Relaxed structures: Pnma GdScO3(100) on I4/mmm BaO2(001)

2 cells of GdScO3(100) on 6 of BaO2(001), with [001] along [110]; the film is strained by +1.7% and −1.7% in the plane and +0.1% along its normal. The learned potential PET-MAD placed the film on the substrate, for up to three pairs of terminations. DFT then relaxed up to 6 Å on each side of the interface, with the rest of the substrate held and the rest of the film rigid, and the same atoms of each slab alone.

The interface (36 Ba, 28 Gd, 156 O and 28 Sc atoms), relaxed in r2SCAN+rVV10:
248
Lattice="3.7904 3.7904 0 -11.3711 11.3711 0 0 0 53.76" pbc="T T F"
O -0.004 3.781 7.281
O -3.794 7.572 7.281
O -0.004 7.572 7.281
O -7.585 11.362 7.281
O -3.794 11.362 7.281
O -7.585 15.152 7.281
Ba -1.901 5.672 8.04
Ba 1.89 5.672 8.04
Ba -5.691 9.462 8.04
Ba -1.901 9.462 8.04
Ba -9.481 13.252 8.04
Ba -5.691 13.252 8.04
O -0.006 3.783 8.775
O 3.784 3.783 8.775
O -3.797 7.573 8.775
O -0.006 7.573 8.775
O -7.587 11.364 8.775
O -3.797 11.364 8.775
O 1.892 1.897 10.678
O -1.898 5.687 10.678
O 1.892 5.687 10.678
O -5.688 9.477 10.678
O -1.898 9.477 10.678
O -5.688 13.268 10.678
Ba -0.003 3.784 11.42
Ba -3.794 7.574 11.42
Ba -0.003 7.574 11.42
Ba -7.584 11.365 11.42
Ba -3.794 11.365 11.42
Ba -7.584 15.155 11.42
O -1.895 1.895 12.157
O 1.895 1.895 12.157
O -5.686 5.686 12.157
O -1.895 5.686 12.157
O -9.476 9.476 12.157
O -5.686 9.476 12.157
O 0 0 14.073
O -3.79 3.79 14.073
O 0 3.79 14.073
O -7.581 7.581 14.073
O -3.79 7.581 14.073
O -7.581 11.371 14.073
Ba -1.895 1.895 14.818
Ba 1.895 1.895 14.818
Ba -5.686 5.686 14.818
Ba -1.895 5.686 14.818
Ba -9.476 9.476 14.818
Ba -5.686 9.476 14.818
O 0 0 15.563
O -3.79 3.79 15.563
O 0 3.79 15.563
O -7.581 7.581 15.563
O -3.79 7.581 15.563
O -7.581 11.371 15.563
O -1.895 1.895 17.48
O 1.895 1.895 17.48
O -5.686 5.686 17.48
O -1.895 5.686 17.48
O -9.476 9.476 17.48
O -5.686 9.476 17.48
Ba 0 0 18.225
Ba -3.79 3.79 18.225
Ba 0 3.79 18.225
Ba -7.581 7.581 18.225
Ba -3.79 7.581 18.225
Ba -7.581 11.371 18.225
O -1.895 1.895 18.97
O 1.895 1.895 18.97
O -5.686 5.686 18.97
O -1.895 5.686 18.97
O -9.476 9.476 18.97
O -5.686 9.476 18.97
O 0 0 20.886
O -3.79 3.79 20.886
O 0 3.79 20.886
O -7.581 7.581 20.886
O -3.79 7.581 20.886
O -7.581 11.371 20.886
Ba -1.871 1.879 21.542
Ba -9.492 9.499 21.542
Ba 1.904 1.904 21.632
Ba -5.684 5.686 21.639
Ba -1.926 5.696 21.659
Ba -5.675 9.445 21.659
O 0.032 0.032 22.377
O -0.003 3.798 22.366
O 0.043 7.49 22.367
O -3.787 7.584 22.372
O -7.572 11.368 22.366
O -3.881 11.414 22.367
O 2.217 2.216 24.152
O -1.915 9.453 24.23
O -1.971 5.546 24.251
O -5.823 9.4 24.251
Ba 0.049 3.789 25.01
Ba -7.58 11.419 25.011
Ba -0.129 7.632 25.059
Ba -3.735 11.241 25.057
Ba -3.763 7.606 25.223
O 1.639 1.637 25.38
O -1.908 1.998 25.369
O -9.37 9.461 25.369
O -1.885 5.687 25.725
O -5.604 5.764 25.705
O -5.679 9.485 25.725
Ba -7.748 14.991 25.771
O -1.73 2.75 26.647
O -8.616 9.635 26.645
O 1.504 3.887 27.645
O -7.478 12.868 27.644
O -1.428 7.288 27.744
O -4.077 9.934 27.745
O -4.506 6.858 28.146
O -10.479 12.257 28.22
Gd 0.563 6.121 28.377
Gd -5.245 11.928 28.375
Sc 0.101 2.788 28.529
Sc -8.576 11.466 28.529
Sc -2.677 5.915 28.575
Sc -5.451 8.686 28.575
O -1.008 4.62 28.749
O -6.745 10.356 28.749
Gd -2.24 9.123 28.78
Gd -8.161 14.573 29.037
O -3.477 4.254 29.729
O -7.113 7.885 29.729
O -1.465 2.068 29.754
O -9.296 9.9 29.752
O 1.088 3.189 30.315
O -2.421 6.816 30.325
O -4.555 8.942 30.327
O -8.175 12.454 30.315
Gd -1.477 4.173 31.033
Gd -7.189 9.886 31.032
O -5.621 5.746 31.057
O -7.585 15.152 31.18
Sc -0.885 7.659 31.399
Sc -3.709 10.479 31.397
Sc 1.918 4.755 31.456
Sc -6.608 13.285 31.456
O 0.051 5.734 31.652
O -5.632 11.416 31.652
Gd -4.109 7.254 31.81
Gd -9.851 12.883 31.82
O -1.085 2.5 32.589
O -3.144 4.587 32.586
O -6.782 8.214 32.589
O -8.859 10.284 32.585
O 1.594 3.616 33.15
O -2.053 7.291 33.152
O -4.091 9.302 33.15
O -7.739 12.977 33.152
Gd 0.608 6.287 33.926
Gd -5.078 11.973 33.926
O -4.706 6.645 34.002
O -10.392 12.331 34.002
Sc 0.037 2.878 34.299
Sc -2.805 5.718 34.299
Sc -5.648 8.563 34.299
Sc -8.491 11.404 34.299
O -0.905 4.791 34.595
O -6.591 10.476 34.595
Gd -2.426 8.94 34.67
Gd -8.112 14.626 34.67
O -1.517 2.139 35.449
O -3.556 4.145 35.445
O -7.203 7.824 35.449
O -9.241 9.83 35.445
O 1.181 3.198 36.026
O -2.467 6.876 36.021
O -4.505 8.884 36.026
O -8.152 12.561 36.021
Gd -1.48 4.201 36.8
Gd -7.165 9.886 36.8
O 0.042 0.052 36.875
O -5.644 5.738 36.875
Sc 1.934 4.771 37.17
Sc -0.91 7.612 37.17
Sc -3.752 10.456 37.17
Sc -6.595 13.298 37.17
O 0.032 5.698 37.466
Gd -4.131 7.237 37.543
O -5.653 11.383 37.466
Gd -9.817 12.922 37.543
O -1.105 2.554 38.317
O -3.144 4.558 38.322
O -6.79 8.24 38.317
O -8.829 10.244 38.322
O 1.594 3.616 38.894
O -2.053 7.291 38.896
O -4.091 9.302 38.894
O -7.739 12.977 38.896
Gd 0.608 6.287 39.67
O -4.706 6.645 39.746
Gd -5.078 11.973 39.67
O -10.392 12.331 39.746
Sc 0.037 2.878 40.043
Sc -2.805 5.718 40.043
Sc -5.648 8.563 40.043
Sc -8.491 11.404 40.043
O -0.905 4.791 40.339
O -6.591 10.476 40.339
Gd -2.426 8.94 40.414
Gd -8.112 14.626 40.414
O -1.517 2.139 41.193
O -3.556 4.145 41.189
O -7.203 7.824 41.193
O -9.241 9.83 41.189
O 1.194 3.228 41.726
O -2.461 6.874 41.728
O -4.491 8.914 41.726
O -8.146 12.56 41.728
Gd -1.478 4.205 42.506
Gd -7.164 9.89 42.506
O -5.644 5.724 42.662
O -11.33 11.41 42.662
Sc 1.898 4.771 42.904
Sc -0.912 7.575 42.903
Sc -3.788 10.457 42.904
Sc -6.598 13.26 42.903
Gd 1.579 1.578 43.261
O 0.014 5.695 43.263
Gd -4.106 7.263 43.261
O -5.672 11.381 43.263
O -3.138 4.63 43.949
O -8.824 10.316 43.949
O -1.051 2.546 43.951
O -6.736 8.231 43.951
O 1.545 3.573 44.563
O -2.112 7.224 44.561
O -4.141 9.258 44.563
O -7.797 12.909 44.561
O 1.114 1.111 45.532
Gd 0.492 6.174 45.525
O -4.572 6.797 45.532
Gd -5.194 11.859 45.525
Sc -0.154 2.846 45.684
Sc -2.836 5.528 45.681
Sc -5.839 8.531 45.684
Sc -8.522 11.214 45.681
Gd -2.271 9.095 45.851
Gd -7.957 14.78 45.851
O -0.994 4.689 46.058
O -6.679 10.375 46.058
O -1.451 1.57 46.526
O -4.108 4.229 46.527
O -7.137 7.255 46.526
O -9.794 9.915 46.527

The strained slab of Pnma GdScO3(100) alone (28 Gd, 84 O and 28 Sc atoms), relaxed in r2SCAN+rVV10:
140
Lattice="3.7904 3.7904 0 -11.3711 11.3711 0 0 0 32" pbc="T T F"
O 1.493 4.135 6.589
O -1.541 7.169 6.589
O -4.193 9.821 6.59
O -7.227 12.855 6.589
O -4.634 6.729 7.091
O -10.319 12.414 7.091
Gd 0.432 6.11 7.244
Gd -5.253 11.795 7.244
Sc 0.201 2.874 7.449
Sc -2.803 5.878 7.449
Sc -5.485 8.56 7.449
Sc -8.488 11.564 7.449
O -1.085 4.591 7.557
Gd -2.349 9.012 7.636
O -6.771 10.277 7.557
Gd -8.035 14.698 7.636
O -1.466 2.136 8.572
O -3.54 4.212 8.572
O -7.152 7.821 8.572
O -9.226 9.898 8.572
O 1.095 3.214 9.186
O -2.462 6.776 9.185
O -4.591 8.9 9.186
O -8.148 12.462 9.185
Gd -1.51 4.165 9.88
O -5.662 5.702 9.913
Gd -7.196 9.85 9.88
O -11.348 11.388 9.913
Sc 1.954 4.757 10.249
Sc -0.919 7.634 10.25
Sc -3.732 10.443 10.249
Sc -6.604 13.319 10.25
O 0.045 5.723 10.457
O -5.641 11.409 10.457
Gd -4.147 7.214 10.651
Gd -9.832 12.9 10.651
O -1.102 2.501 11.425
O -3.171 4.579 11.421
O -6.788 8.186 11.425
O -8.856 10.265 11.421
O 1.585 3.605 11.98
O -2.062 7.28 11.982
O -4.1 9.291 11.98
O -7.748 12.966 11.982
Gd 0.599 6.276 12.756
O -4.715 6.634 12.832
Gd -5.087 11.962 12.756
O -10.401 12.32 12.832
Sc 0.028 2.867 13.13
Sc -2.814 5.707 13.13
Sc -5.657 8.552 13.13
Sc -8.5 11.393 13.13
O -0.915 4.78 13.425
O -6.6 10.466 13.425
Gd -2.435 8.929 13.5
Gd -8.121 14.615 13.5
O -1.526 2.128 14.279
O -3.565 4.134 14.275
O -7.212 7.813 14.279
O -9.251 9.819 14.275
O 1.171 3.187 14.856
O -2.476 6.865 14.851
O -4.514 8.873 14.856
O -8.161 12.55 14.851
Gd -1.489 4.19 15.63
Gd -7.175 9.875 15.63
O 0.032 0.041 15.705
O -5.653 5.727 15.705
Sc 1.925 4.76 16
Sc -0.919 7.601 16
Sc -3.761 10.445 16
Sc -6.604 13.287 16
O 0.023 5.687 16.297
O -5.662 11.372 16.297
Gd -4.14 7.226 16.373
Gd -9.826 12.911 16.373
O -1.114 2.544 17.147
O -6.799 8.229 17.147
O -3.153 4.548 17.152
O -8.838 10.233 17.152
O 1.585 3.605 17.724
O -2.062 7.28 17.726
O -4.1 9.291 17.724
O -7.748 12.966 17.726
Gd 0.599 6.276 18.5
Gd -5.087 11.962 18.5
O -4.715 6.634 18.576
O -10.401 12.32 18.576
Sc 0.028 2.867 18.874
Sc -2.814 5.707 18.874
Sc -5.657 8.552 18.874
Sc -8.5 11.393 18.874
O -0.915 4.78 19.169
Gd -2.435 8.929 19.244
O -6.6 10.466 19.169
Gd -8.121 14.615 19.244
O -1.526 2.128 20.023
O -3.565 4.134 20.019
O -7.212 7.813 20.023
O -9.251 9.819 20.019
O 1.185 3.217 20.556
O -2.47 6.863 20.558
O -4.501 8.903 20.556
O -8.155 12.549 20.558
Gd -1.487 4.194 21.336
Gd -7.173 9.88 21.336
O -5.654 5.713 21.492
O -11.339 11.399 21.492
Sc 1.889 4.76 21.734
Sc -0.921 7.564 21.733
Sc -3.797 10.446 21.734
Sc -6.607 13.249 21.733
O 0.005 5.684 22.093
Gd -4.115 7.253 22.091
O -5.681 11.37 22.093
Gd -9.801 12.938 22.091
O -1.06 2.535 22.781
O -3.147 4.62 22.779
O -6.746 8.22 22.781
O -8.833 10.305 22.779
O 1.536 3.562 23.393
O -2.121 7.213 23.391
O -4.15 9.247 23.393
O -7.806 12.898 23.391
Gd 0.483 6.163 24.355
O -4.581 6.786 24.363
Gd -5.203 11.848 24.355
O -10.267 12.472 24.363
Sc -0.163 2.835 24.514
Sc -2.845 5.517 24.512
Sc -5.848 8.521 24.514
Sc -8.531 11.203 24.512
Gd -2.28 9.084 24.681
Gd -7.966 14.769 24.681
O -1.003 4.678 24.888
O -6.689 10.364 24.888
O -1.46 1.559 25.356
O -4.117 4.218 25.357
O -7.146 7.245 25.356
O -9.803 9.904 25.357
